Relaxed structures from a DFT study of these cases:
- Fe on In's site with added H near the interface of amorphous Al2O3 on bixbyite In2O3(001)
- Fe on In's site near the interface of amorphous Al2O3 on bixbyite In2O3(001)

They can include metastable forms and reference structures, such as a clean host or a free molecule. Learned potentials proposed many of the starting structures, and made any amorphous part.

A periodic cell (Al44FeHIn47O138, net moment 4 μB), relaxed in r2SCAN:
231
Lattice="10.1571 0 0 0 10.1571 0 0 0 26.5713" pbc="T T T"
O 6.487 4.035 0.115
O 1.955 4.519 0.249
O 3.876 9.476 0.341
In 2.672 7.772 0.938
In 7.873 2.7 1.109
In 0.084 4.967 1.067
In 7.597 7.761 1.131
In 0.208 9.835 1.053
In 5.285 0.58 1.242
In 2.703 2.797 1.223
In 5.343 5.44 1.249
O 9.315 1.25 2.085
O 1.197 6.445 2.128
O 6.308 9.106 2.124
O 4.197 4.042 2.221
O 4.003 6.801 2.325
O 1.718 9.179 2.4
O 3.659 1.35 2.538
O 8.737 4.144 2.471
O 6.789 6.348 2.513
O 9.071 8.669 2.455
O 6.5 1.751 2.617
O 1.368 3.644 2.667
In 7.827 0.134 3.314
In 2.652 5.256 3.307
In 0.481 7.775 3.639
In 9.975 2.688 3.673
In 5.514 7.774 3.658
In 4.915 2.691 3.758
In 2.658 0.171 3.982
In 7.795 5.242 4.05
O 4.002 8.744 4.744
O 1.35 1.727 4.83
O 6.445 3.696 4.816
O 9.105 6.828 4.786
O 6.787 9.21 4.841
O 8.741 1.289 4.861
O 3.655 4.154 4.901
O 1.729 6.372 4.869
O 6.318 6.456 5.223
O 1.246 9.132 5.198
O 4.095 1.352 5.272
O 9.213 4.049 5.252
In 0.156 0.525 6.218
In 2.688 2.724 6.23
In 7.779 2.717 6.224
In 5.224 4.916 6.23
In 0.159 5.605 6.217
In 2.673 7.798 6.201
In 7.753 7.801 6.194
In 5.231 9.988 6.2
O 6.339 1.385 7.176
O 1.272 4.071 7.22
O 4.103 6.461 7.179
O 9.177 9.154 7.156
O 6.803 4.149 7.549
O 8.73 6.387 7.526
O 3.643 9.227 7.53
O 1.715 1.305 7.587
O 9.117 1.761 7.643
O 1.34 6.847 7.63
O 6.415 8.775 7.614
O 4.036 3.681 7.669
In 7.754 0.198 8.402
In 2.695 5.264 8.415
In 4.869 7.815 8.736
In 9.945 7.836 8.725
In 0.494 2.722 8.781
In 5.593 2.731 8.781
In 2.685 0.181 9.098
In 7.771 5.278 9.077
O 6.408 6.842 9.822
O 6.835 1.339 9.946
O 4.034 1.741 9.914
O 9.198 3.808 9.877
O 3.646 6.394 9.944
O 1.332 8.781 9.872
O 8.72 9.252 9.929
O 1.77 4.13 10.009
O 6.398 4.083 10.309
O 9.16 6.53 10.282
O 4.097 9.17 10.307
O 1.253 1.376 10.367
Fe 0.343 5.246 10.756
In 5.226 0.556 11.306
In 2.692 2.663 11.335
In 7.865 2.781 11.304
In 5.255 5.609 11.265
In 2.688 7.823 11.27
In 7.713 7.806 11.272
In 0.117 9.985 11.309
O 4.108 4.041 12.152
O 1.231 6.329 12.233
O 6.272 9.135 12.225
O 9.173 1.32 12.387
H 0.641 4.009 12.472
O 6.425 1.828 12.623
O 6.798 6.357 12.595
O 9.095 8.732 12.639
O 4.031 6.89 12.666
O 1.675 9.133 12.661
O 3.6 1.301 12.841
O 8.778 4.008 12.761
O 1.37 3.534 12.929
In 7.658 0.113 13.423
In 2.759 5.304 13.363
In 0.393 7.657 13.758
In 4.922 2.722 13.856
In 5.523 7.729 13.929
In 9.851 2.627 14.049
In 7.872 5.269 14.137
In 2.549 0.028 14.276
O 3.793 4.234 14.794
O 8.922 6.938 14.871
O 6.991 8.928 14.878
O 4.145 9.005 15.003
O 1.041 1.351 15.103
O 6.675 3.533 15.105
O 8.648 1.089 15.231
O 5.78 1.192 15.192
O 6.101 6.119 15.243
O 2.087 6.262 15.21
O 9.274 4.108 15.441
O 1.089 8.846 15.433
Al 7.209 1.968 15.807
Al 8.001 8.03 15.947
Al 4.756 0.102 16.095
Al 10.141 0.114 16.116
O 3.326 1.133 16.273
Al 6.016 4.723 16.263
Al 3.032 4.899 16.27
O 1.583 3.839 16.425
Al 1.65 7.301 16.636
Al 1.899 2.058 16.741
Al 0.043 4.749 16.761
O 9.127 9.019 16.936
O 4.606 4.068 17.11
O 0.109 6.485 17.215
O 7.435 4.853 17.411
O 7.049 7.574 17.355
O 0.613 1.047 17.547
O 7.278 2.035 17.569
O 2.844 6.113 17.605
O 5.564 9.87 17.587
O 1.456 8.492 18.011
Al 7.985 3.45 18.419
O 9.751 3.919 18.355
Al 7.576 6.298 18.409
Al 9.865 8.096 18.372
O 2.437 2.751 18.478
Al 4.158 3.18 18.556
Al 5.846 8.273 18.575
Al 6.497 0.788 18.724
O 4.132 7.973 18.971
Al 0.746 0.674 19.285
Al 2.589 8.696 19.342
O 4.998 1.792 19.378
Al 1.086 3.557 19.376
Al 3.358 6.208 19.372
O 6.196 6.577 19.408
O 8.889 6.925 19.456
O 4.276 4.553 19.646
O 6.807 9.381 19.604
O 9.735 9.501 19.621
O 6.917 3.886 19.728
O 2.45 0.244 19.766
O 7.708 1.422 20.045
O 0.297 2.159 20.184
O 1.877 4.846 20.273
O 2.09 7.297 20.278
Al 5.932 5.295 20.598
Al 8.227 9.811 20.664
Al 3.924 0.999 20.771
Al 6.481 2.548 20.919
O 4.277 6.25 21.212
Al 8.557 6.764 21.258
Al 3.675 4.236 21.415
O 3.092 2.466 21.507
Al 9.255 2.249 21.569
Al 1.655 6.155 21.634
O 5.529 1.209 21.734
O 7.3 5.657 21.738
O 5.434 3.93 21.788
O 7.89 8.352 21.801
O 3.737 9.484 21.772
O 9.161 0.518 22.023
O 10.046 6.103 22.001
O 7.751 2.932 22.109
Al 3.987 7.708 22.192
O 0.144 3.377 22.503
O 2.496 4.668 22.709
Al 1.825 2.845 22.814
O 1.489 0.962 22.939
O 2.391 7.348 22.852
Al 6.932 4.226 23.083
Al 2.932 10.144 23.199
Al 6.94 8.284 23.345
Al 0.004 0.068 23.4
Al 9.951 4.943 23.401
Al 5.728 1.179 23.478
O 5.216 7.731 23.487
O 0.107 8.563 23.949
O 6.898 10.013 23.981
O 4.105 0.916 24.12
O 6.163 2.723 24.163
O 8.427 4.659 24.169
O 6.119 5.383 24.168
O 7.947 7.363 24.436
Al 1.752 7.7 24.533
O 1.661 3.139 24.596
O 0.848 5.87 24.558
O 2.492 9.348 24.656
O 9.493 1.052 24.779
Al 4.829 6.358 24.884
Al 2.328 4.864 25.13
O 4.109 4.586 25.306
Al 7.485 5.782 25.265
Al 7.925 0.352 25.371
O 3.133 6.812 25.436
Al 9.447 7.764 25.389
Al 0.469 2.25 25.57
Al 5.273 3.275 25.572
Al 3.229 0.474 25.745
O 6.018 6.739 26.282
O 0.875 8.071 26.32
O 8.61 9.145 26.298
O 4.225 2.012 26.427
O 1.595 1.171 26.524
O 6.947 1.176 26.516
O 8.789 6.336 26.542
O 9.592 3.228 26.551

A periodic cell (Al44FeHIn47O138, charge +2, net moment 2 μB), relaxed in r2SCAN:
231
Lattice="10.1571 0 0 0 10.1571 0 0 0 26.5713" pbc="T T T"
O 6.688 4.112 0.061
O 2.11 4.538 0.157
O 3.887 9.347 0.325
In 0.176 4.948 0.994
In 2.62 7.724 0.97
In 0.204 9.793 1.064
In 7.947 2.709 1.165
In 2.744 2.768 1.174
In 5.293 5.4 1.166
In 7.612 7.713 1.169
In 5.254 0.501 1.29
O 9.319 1.226 2.087
O 1.2 6.408 2.126
O 6.324 9.077 2.134
O 4.244 3.982 2.204
O 3.988 6.75 2.308
O 1.71 9.138 2.418
O 3.659 1.308 2.549
O 8.808 4.153 2.485
O 6.751 6.291 2.495
O 9.077 8.64 2.471
O 6.517 1.723 2.594
O 1.401 3.619 2.597
In 7.84 0.118 3.333
In 2.671 5.216 3.304
In 10.012 2.695 3.675
In 0.485 7.744 3.658
In 5.507 7.728 3.652
In 4.933 2.659 3.759
In 2.657 0.149 3.996
In 7.799 5.224 4.039
O 4.007 8.717 4.739
O 1.363 1.73 4.839
O 6.453 3.678 4.816
O 9.107 6.81 4.806
O 6.788 9.194 4.84
O 8.76 1.287 4.866
O 3.662 4.131 4.9
O 1.734 6.342 4.872
O 6.328 6.44 5.226
O 1.25 9.118 5.213
O 4.101 1.338 5.28
O 9.229 4.039 5.268
In 0.162 0.523 6.223
In 2.703 2.713 6.242
In 7.785 2.707 6.223
In 5.219 4.91 6.226
In 0.163 5.592 6.232
In 2.68 7.779 6.203
In 7.756 7.799 6.192
In 5.237 9.973 6.196
O 6.343 1.377 7.181
O 4.101 6.449 7.191
O 9.178 9.16 7.163
O 1.285 4.068 7.269
O 6.798 4.146 7.546
O 3.644 9.22 7.527
O 1.716 1.305 7.596
O 8.742 6.406 7.563
O 6.42 8.767 7.616
O 9.114 1.772 7.676
O 4.023 3.683 7.7
O 1.342 6.831 7.653
In 7.752 0.188 8.407
In 2.683 5.262 8.451
In 4.87 7.818 8.731
In 9.957 7.844 8.726
In 0.499 2.72 8.782
In 5.598 2.724 8.779
In 2.697 0.185 9.095
In 7.726 5.311 9.052
O 6.423 6.863 9.835
O 4.026 1.763 9.927
O 9.211 3.884 9.874
O 3.656 6.381 9.947
O 1.33 8.797 9.867
O 8.723 9.218 9.934
O 6.853 1.349 9.952
O 1.617 4.214 10.149
O 6.416 4.095 10.309
O 4.097 9.172 10.303
O 1.248 1.401 10.376
O 9.201 6.479 10.361
Fe 0.107 5.099 10.935
In 2.675 7.811 11.246
In 5.22 0.568 11.311
In 7.864 2.799 11.309
In 5.264 5.62 11.271
In 7.713 7.826 11.3
In 0.121 9.993 11.314
In 2.682 2.682 11.354
O 4.108 4.058 12.148
O 1.189 6.277 12.154
O 6.273 9.159 12.228
O 9.183 1.377 12.389
O 6.441 1.871 12.61
O 8.999 4.176 12.585
O 6.814 6.35 12.588
O 9.103 8.764 12.648
H 0.74 4.08 12.652
O 4.031 6.916 12.656
O 1.681 9.115 12.651
O 3.603 1.321 12.842
O 1.46 3.538 13.034
In 7.658 0.143 13.429
In 2.782 5.339 13.371
In 4.925 2.762 13.838
In 0.412 7.653 13.757
In 5.514 7.753 13.94
In 9.894 2.625 14.051
In 7.93 5.289 14.106
In 2.537 0.04 14.271
O 3.928 4.369 14.809
O 8.941 6.955 14.865
O 6.986 8.955 14.862
O 6.724 3.573 15.035
O 4.146 9.056 15.002
O 1.053 1.361 15.12
O 8.654 1.121 15.21
O 5.784 1.254 15.156
O 6.171 6.171 15.236
O 2.044 6.296 15.167
O 9.326 4.136 15.39
O 1.095 8.872 15.416
Al 7.221 2.007 15.79
Al 7.983 8.034 15.921
Al 10.148 0.123 16.127
Al 4.75 0.182 16.067
Al 5.996 4.735 16.199
O 3.331 1.2 16.301
Al 3.08 4.941 16.279
O 1.628 3.884 16.42
Al 1.675 7.344 16.619
Al 1.891 2.095 16.779
Al 0.067 4.766 16.763
O 9.108 9.025 16.909
O 4.625 4.081 17.135
O 0.159 6.495 17.235
O 7.021 7.613 17.337
O 7.437 4.863 17.357
O 7.292 2.089 17.547
O 3.006 6.24 17.534
O 5.625 9.968 17.515
O 0.585 1.083 17.558
O 1.407 8.55 17.967
Al 9.819 8.088 18.338
Al 7.989 3.493 18.417
O 9.769 3.951 18.374
Al 7.43 6.288 18.374
O 2.394 2.805 18.521
Al 5.849 8.411 18.469
Al 4.125 3.215 18.581
Al 6.502 0.854 18.703
O 4.154 8.197 18.922
O 5.923 6.496 19.233
Al 0.695 0.692 19.297
Al 3.754 6.399 19.266
Al 2.546 8.741 19.272
O 4.978 1.82 19.373
O 8.741 6.924 19.424
Al 1.064 3.565 19.48
O 6.8 9.412 19.57
O 9.706 9.488 19.623
O 6.886 3.94 19.705
O 4.163 4.577 19.691
O 2.397 0.262 19.767
O 7.679 1.453 20.016
O 2.153 7.227 20.087
O 0.246 2.161 20.226
O 1.781 4.696 20.644
Al 5.856 5.285 20.6
Al 8.198 9.856 20.647
Al 3.899 0.995 20.758
Al 6.468 2.564 20.896
O 4.341 6.336 21.187
Al 8.453 6.793 21.231
Al 1.499 6.298 21.43
O 3.056 2.409 21.526
Al 3.58 4.206 21.478
O 5.526 1.196 21.711
Al 9.276 2.283 21.651
O 7.171 5.736 21.747
O 5.396 3.917 21.772
O 7.858 8.393 21.787
O 3.699 9.476 21.757
O 9.111 0.542 22.042
O 9.945 6.135 21.95
O 7.752 3.005 22.066
Al 3.952 7.722 22.174
O 0.178 3.37 22.625
O 2.308 7.291 22.724
Al 1.875 2.78 22.924
O 1.448 0.906 22.972
Al 6.822 4.211 23.074
O 2.798 4.443 23.074
Al 2.901 10.113 23.191
Al 6.961 8.319 23.337
Al 10.11 0.035 23.405
Al 5.692 1.152 23.447
Al 9.869 4.96 23.382
O 5.213 7.812 23.471
O 0.051 8.522 23.946
O 6.884 10.021 23.997
O 4.085 0.86 24.128
O 6.165 2.693 24.123
O 8.306 4.693 24.126
O 5.904 5.326 24.249
O 0.842 5.797 24.495
O 7.858 7.317 24.455
Al 1.705 7.583 24.468
O 2.52 9.213 24.611
O 1.73 2.977 24.7
O 9.47 1.02 24.801
Al 2.459 4.762 24.94
Al 4.899 6.658 24.859
O 3.17 6.647 25.241
Al 7.886 0.384 25.39
Al 7.418 5.684 25.363
Al 9.383 7.749 25.39
Al 0.488 2.154 25.599
O 4.285 4.37 25.594
Al 3.223 0.354 25.74
Al 5.524 3.001 25.724
O 6.01 6.795 26.3
O 0.868 7.991 26.291
O 8.56 9.158 26.319
O 6.864 1.35 26.425
O 1.599 1.048 26.548
O 4.26 1.871 26.472
O 8.784 6.313 26.54
O 9.66 3.202 26.562

A periodic cell (Al44FeHIn47O138, net moment 2 μB), relaxed in r2SCAN:
231
Lattice="10.1571 0 0 0 10.1571 0 0 0 26.5713" pbc="T T T"
O 6.486 4.035 0.119
O 1.957 4.519 0.254
O 3.879 9.48 0.343
In 2.675 7.775 0.94
In 7.876 2.703 1.113
In 0.086 4.969 1.073
In 7.601 7.765 1.134
In 0.211 9.838 1.056
In 5.289 0.583 1.245
In 2.706 2.797 1.228
In 5.349 5.444 1.254
O 9.319 1.253 2.092
O 1.201 6.447 2.132
O 6.312 9.109 2.128
O 4.201 4.045 2.225
O 4.007 6.804 2.329
O 1.722 9.182 2.404
O 3.664 1.353 2.543
O 8.741 4.146 2.478
O 6.795 6.351 2.518
O 9.075 8.671 2.46
O 6.506 1.754 2.622
O 1.373 3.647 2.673
In 7.833 0.139 3.32
In 2.658 5.258 3.311
In 0.487 7.778 3.643
In 9.981 2.691 3.68
In 5.52 7.776 3.663
In 4.923 2.695 3.762
In 2.665 0.172 3.987
In 7.801 5.245 4.057
O 4.009 8.746 4.748
O 1.358 1.729 4.837
O 6.452 3.698 4.825
O 9.113 6.831 4.795
O 6.795 9.213 4.846
O 8.749 1.292 4.872
O 3.664 4.157 4.905
O 1.735 6.374 4.873
O 6.327 6.46 5.231
O 1.253 9.134 5.203
O 4.105 1.355 5.276
O 9.221 4.054 5.26
In 0.166 0.527 6.228
In 2.699 2.726 6.233
In 7.789 2.721 6.234
In 5.23 4.92 6.238
In 0.168 5.608 6.226
In 2.679 7.798 6.207
In 7.764 7.809 6.2
In 5.239 9.99 6.205
O 6.351 1.386 7.183
O 1.286 4.073 7.224
O 4.105 6.46 7.184
O 9.188 9.158 7.168
O 8.739 6.397 7.539
O 3.652 9.227 7.531
O 1.728 1.305 7.59
O 6.814 4.154 7.558
O 1.346 6.846 7.638
O 6.423 8.778 7.619
O 9.127 1.774 7.665
O 4.043 3.683 7.68
In 7.766 0.197 8.411
In 2.692 5.26 8.435
In 4.876 7.814 8.736
In 9.949 7.822 8.746
In 0.52 2.723 8.789
In 5.602 2.731 8.785
In 2.691 0.175 9.1
In 7.771 5.297 9.085
O 6.411 6.847 9.831
O 4.045 1.736 9.915
O 9.264 3.883 9.885
O 3.663 6.386 9.941
O 1.335 8.779 9.868
O 8.72 9.238 9.937
O 6.856 1.349 9.952
O 1.769 4.121 10.041
O 6.419 4.083 10.311
O 9.155 6.517 10.332
O 4.1 9.164 10.307
O 1.261 1.361 10.372
Fe 0.299 5.208 10.723
In 5.228 0.551 11.31
In 2.696 2.652 11.339
In 7.865 2.783 11.313
In 5.259 5.605 11.269
In 2.684 7.805 11.255
In 7.713 7.802 11.293
In 0.119 9.975 11.314
O 4.12 4.029 12.146
O 1.226 6.3 12.145
O 6.27 9.133 12.229
O 9.172 1.32 12.377
H 0.672 4.01 12.423
O 6.42 1.823 12.626
O 6.786 6.355 12.605
O 4.022 6.884 12.665
O 9.098 8.735 12.652
O 1.677 9.106 12.66
O 3.597 1.29 12.844
O 8.748 3.995 12.775
O 1.365 3.524 12.926
In 2.743 5.292 13.329
In 7.656 0.112 13.428
In 0.397 7.623 13.738
In 4.915 2.719 13.859
In 5.51 7.725 13.934
In 9.849 2.632 14.043
In 7.856 5.264 14.145
In 2.539 0.015 14.273
O 3.774 4.238 14.777
O 8.917 6.931 14.862
O 6.984 8.922 14.878
O 4.135 8.999 15.008
O 1.035 1.347 15.095
O 6.658 3.532 15.109
O 8.641 1.089 15.226
O 5.776 1.188 15.193
O 6.088 6.118 15.25
O 2.038 6.263 15.171
O 9.258 4.1 15.445
O 1.076 8.84 15.422
Al 7.204 1.968 15.806
Al 8 8.025 15.942
Al 4.748 0.101 16.096
Al 10.133 0.111 16.107
Al 3.015 4.895 16.25
O 3.319 1.132 16.27
Al 6.004 4.723 16.269
O 1.57 3.836 16.417
Al 1.629 7.306 16.613
Al 1.89 2.055 16.733
Al 0.031 4.748 16.757
O 9.122 9.019 16.932
O 4.588 4.064 17.099
O 0.094 6.484 17.209
O 7.424 4.852 17.412
O 7.048 7.573 17.353
O 0.606 1.045 17.541
O 7.271 2.034 17.568
O 2.829 6.117 17.574
O 5.556 9.868 17.588
O 1.449 8.49 18.002
Al 7.977 3.449 18.418
O 9.742 3.919 18.352
Al 7.576 6.299 18.408
Al 9.86 8.098 18.369
O 2.427 2.749 18.471
Al 4.147 3.178 18.55
Al 5.842 8.27 18.572
Al 6.49 0.787 18.723
O 4.125 7.96 18.956
Al 0.743 0.674 19.279
Al 2.587 8.694 19.328
O 4.991 1.792 19.375
Al 1.078 3.558 19.368
Al 3.333 6.199 19.353
O 6.199 6.581 19.41
O 8.889 6.925 19.456
O 4.27 4.555 19.636
O 6.802 9.38 19.603
O 9.73 9.502 19.617
O 6.913 3.887 19.728
O 2.448 0.242 19.759
O 7.703 1.422 20.044
O 0.293 2.159 20.179
O 1.871 4.859 20.248
O 2.085 7.301 20.272
Al 5.928 5.299 20.596
Al 8.223 9.811 20.661
Al 3.92 1 20.768
Al 6.478 2.551 20.919
O 4.273 6.247 21.212
Al 8.555 6.764 21.257
Al 3.675 4.24 21.409
O 3.088 2.47 21.5
Al 9.252 2.249 21.565
Al 1.653 6.159 21.627
O 5.525 1.212 21.733
O 7.298 5.657 21.738
O 5.431 3.932 21.785
O 7.888 8.353 21.801
O 3.736 9.485 21.77
O 9.16 0.519 22.021
O 10.045 6.105 21.999
O 7.748 2.932 22.108
Al 3.986 7.708 22.188
O 0.14 3.377 22.498
O 2.484 4.671 22.691
Al 1.822 2.849 22.808
O 2.39 7.35 22.849
O 1.49 0.964 22.939
Al 6.933 4.23 23.082
Al 2.933 10.145 23.199
Al 6.94 8.286 23.345
Al 0.003 0.071 23.399
Al 9.954 4.944 23.4
Al 5.728 1.183 23.477
O 5.215 7.731 23.485
O 0.108 8.567 23.951
O 6.898 10.016 23.982
O 4.106 0.919 24.12
O 6.164 2.725 24.164
O 8.431 4.663 24.169
O 6.122 5.385 24.17
O 7.947 7.368 24.438
Al 1.753 7.702 24.532
O 1.657 3.147 24.591
O 0.85 5.873 24.558
O 2.495 9.349 24.657
O 9.494 1.056 24.779
Al 4.83 6.359 24.884
Al 2.327 4.868 25.136
O 4.107 4.587 25.298
Al 7.489 5.786 25.264
Al 7.926 0.356 25.372
O 3.134 6.813 25.438
Al 9.449 7.768 25.391
Al 0.47 2.254 25.57
Al 5.273 3.279 25.571
Al 3.232 0.476 25.745
O 6.019 6.74 26.284
O 0.877 8.075 26.322
O 8.612 9.149 26.301
O 4.226 2.015 26.429
O 1.597 1.175 26.523
O 6.951 1.179 26.52
O 8.791 6.34 26.544
O 9.594 3.23 26.555

A periodic cell (Al44FeHIn47O138, charge +1, net moment 3 μB), relaxed in r2SCAN:
231
Lattice="10.1571 0 0 0 10.1571 0 0 0 26.5713" pbc="T T T"
O 6.48 4.029 0.128
O 1.959 4.531 0.27
O 3.872 9.483 0.349
In 2.673 7.779 0.937
In 7.873 2.703 1.112
In 0.078 4.974 1.07
In 7.591 7.765 1.127
In 0.207 9.84 1.054
In 5.286 0.586 1.242
In 2.7 2.797 1.226
In 5.339 5.441 1.249
O 9.314 1.252 2.101
O 1.187 6.447 2.145
O 6.304 9.11 2.13
O 4.191 4.049 2.237
O 3.996 6.804 2.332
O 1.71 9.182 2.413
O 3.657 1.353 2.549
O 8.736 4.146 2.487
O 6.783 6.353 2.522
O 9.063 8.67 2.465
O 6.499 1.755 2.627
O 1.37 3.64 2.682
In 7.823 0.139 3.313
In 2.644 5.259 3.307
In 0.472 7.78 3.642
In 9.97 2.693 3.676
In 5.505 7.779 3.652
In 4.91 2.693 3.758
In 2.65 0.175 3.985
In 7.786 5.246 4.053
O 6.431 3.704 4.83
O 9.101 6.831 4.812
O 3.997 8.747 4.754
O 6.781 9.221 4.849
O 8.733 1.293 4.88
O 1.341 1.734 4.852
O 3.641 4.158 4.921
O 1.72 6.368 4.89
O 6.31 6.465 5.238
O 1.238 9.133 5.215
O 4.087 1.362 5.287
O 9.206 4.054 5.277
In 0.146 0.531 6.22
In 2.682 2.728 6.236
In 7.764 2.718 6.222
In 5.2 4.928 6.228
In 0.152 5.609 6.225
In 2.665 7.798 6.202
In 7.744 7.816 6.189
In 5.222 9.991 6.195
O 6.326 1.387 7.192
O 4.083 6.462 7.198
O 9.168 9.169 7.172
O 1.263 4.079 7.271
O 3.632 9.23 7.536
O 1.702 1.313 7.604
O 6.776 4.152 7.552
O 8.726 6.415 7.566
O 6.407 8.779 7.622
O 9.095 1.78 7.682
O 4.002 3.692 7.713
O 1.329 6.842 7.662
In 7.74 0.195 8.409
In 2.664 5.268 8.448
In 4.858 7.822 8.73
In 9.941 7.846 8.728
In 0.487 2.722 8.779
In 5.578 2.728 8.78
In 7.715 5.312 9.049
In 2.681 0.184 9.097
O 6.407 6.86 9.835
O 4.015 1.751 9.927
O 9.196 3.88 9.868
O 3.642 6.379 9.947
O 1.317 8.794 9.875
O 8.708 9.219 9.939
O 6.835 1.344 9.96
O 1.603 4.21 10.148
O 6.407 4.09 10.309
O 4.085 9.166 10.309
O 1.232 1.396 10.381
O 9.187 6.476 10.361
Fe 0.091 5.091 10.93
In 2.666 7.802 11.249
In 5.209 0.558 11.317
In 7.846 2.788 11.308
In 5.245 5.608 11.264
In 7.7 7.82 11.297
In 0.11 9.986 11.32
In 2.674 2.668 11.352
O 4.099 4.038 12.132
O 1.175 6.266 12.149
O 6.263 9.145 12.237
O 9.162 1.361 12.392
O 6.431 1.858 12.624
H 0.702 4.037 12.624
O 8.985 4.166 12.563
O 6.8 6.338 12.581
O 9.094 8.755 12.648
O 4.02 6.893 12.655
O 1.673 9.098 12.657
O 3.602 1.29 12.837
O 1.432 3.51 13.01
In 7.642 0.12 13.446
In 2.763 5.31 13.35
In 0.402 7.635 13.753
In 4.911 2.717 13.867
In 5.519 7.714 13.943
In 9.89 2.591 14.045
In 7.91 5.264 14.087
In 2.558 10.155 14.279
O 3.841 4.274 14.777
O 8.923 6.934 14.839
O 6.992 8.915 14.879
O 4.155 8.99 15
O 1.05 1.314 15.094
O 6.711 3.53 15.061
O 8.655 1.092 15.217
O 5.793 1.183 15.171
O 6.144 6.11 15.218
O 2.056 6.259 15.163
O 9.302 4.115 15.345
O 1.098 8.828 15.424
Al 7.215 1.964 15.8
Al 8.004 8.009 15.943
Al 0.002 0.087 16.12
Al 4.771 0.092 16.088
O 3.341 1.131 16.238
Al 6.041 4.716 16.241
Al 3.044 4.874 16.258
O 1.588 3.817 16.372
Al 1.642 7.28 16.624
Al 1.914 2.043 16.738
Al 0.043 4.73 16.719
O 9.132 9.004 16.924
O 4.629 4.051 17.089
O 0.101 6.46 17.18
O 7.055 7.554 17.347
O 7.461 4.836 17.386
O 0.63 1.03 17.54
O 7.275 2.031 17.553
O 2.839 6.095 17.57
O 5.575 9.86 17.576
O 1.454 8.468 18.001
O 9.762 3.888 18.305
O 2.449 2.757 18.447
Al 7.992 3.431 18.419
Al 7.588 6.279 18.403
Al 9.865 8.092 18.375
Al 4.174 3.176 18.549
Al 5.853 8.257 18.573
Al 6.498 0.78 18.721
O 4.132 7.952 18.941
Al 0.75 0.671 19.287
Al 2.598 8.69 19.326
O 5.001 1.783 19.366
Al 1.093 3.557 19.352
Al 3.336 6.189 19.36
O 6.211 6.572 19.401
O 8.902 6.912 19.447
O 4.281 4.55 19.634
O 6.81 9.375 19.598
O 9.736 9.499 19.611
O 2.458 0.24 19.749
O 6.927 3.892 19.718
O 7.712 1.425 20.025
O 0.304 2.165 20.171
O 1.875 4.865 20.225
O 2.097 7.302 20.274
Al 5.939 5.302 20.599
Al 8.23 9.811 20.66
Al 3.933 0.996 20.768
Al 6.494 2.551 20.915
O 4.285 6.246 21.205
Al 8.566 6.763 21.257
Al 3.692 4.232 21.409
O 3.099 2.466 21.496
Al 9.272 2.254 21.57
Al 1.663 6.154 21.625
O 5.539 1.211 21.727
O 7.307 5.658 21.738
O 5.446 3.929 21.78
O 7.898 8.352 21.797
O 3.743 9.486 21.767
O 9.172 0.521 22.012
O 10.056 6.103 21.998
O 7.763 2.933 22.102
Al 3.994 7.706 22.186
O 0.154 3.379 22.501
O 2.493 4.669 22.674
Al 1.835 2.852 22.813
O 2.399 7.347 22.848
O 1.497 0.969 22.942
Al 6.944 4.227 23.083
Al 2.939 10.145 23.198
Al 6.947 8.286 23.342
Al 0.009 0.073 23.398
Al 9.964 4.946 23.402
Al 5.734 1.182 23.474
O 5.223 7.728 23.484
O 0.114 8.569 23.952
O 6.904 10.016 23.978
O 4.111 0.922 24.118
O 6.171 2.724 24.163
O 8.439 4.662 24.17
O 6.127 5.381 24.172
O 7.953 7.37 24.438
Al 1.759 7.703 24.527
O 1.663 3.157 24.598
O 0.858 5.876 24.561
O 2.5 9.349 24.656
O 9.495 1.058 24.777
Al 4.836 6.361 24.883
Al 2.33 4.877 25.153
O 4.111 4.59 25.306
Al 7.496 5.789 25.259
Al 7.927 0.357 25.37
O 3.138 6.814 25.442
Al 9.454 7.772 25.392
Al 0.47 2.257 25.567
Al 5.275 3.277 25.569
Al 3.231 0.477 25.744
O 6.023 6.74 26.287
O 0.879 8.078 26.329
O 8.614 9.151 26.304
O 4.224 2.016 26.432
O 1.595 1.178 26.525
O 6.952 1.175 26.523
O 8.793 6.341 26.546
O 9.597 3.229 26.563
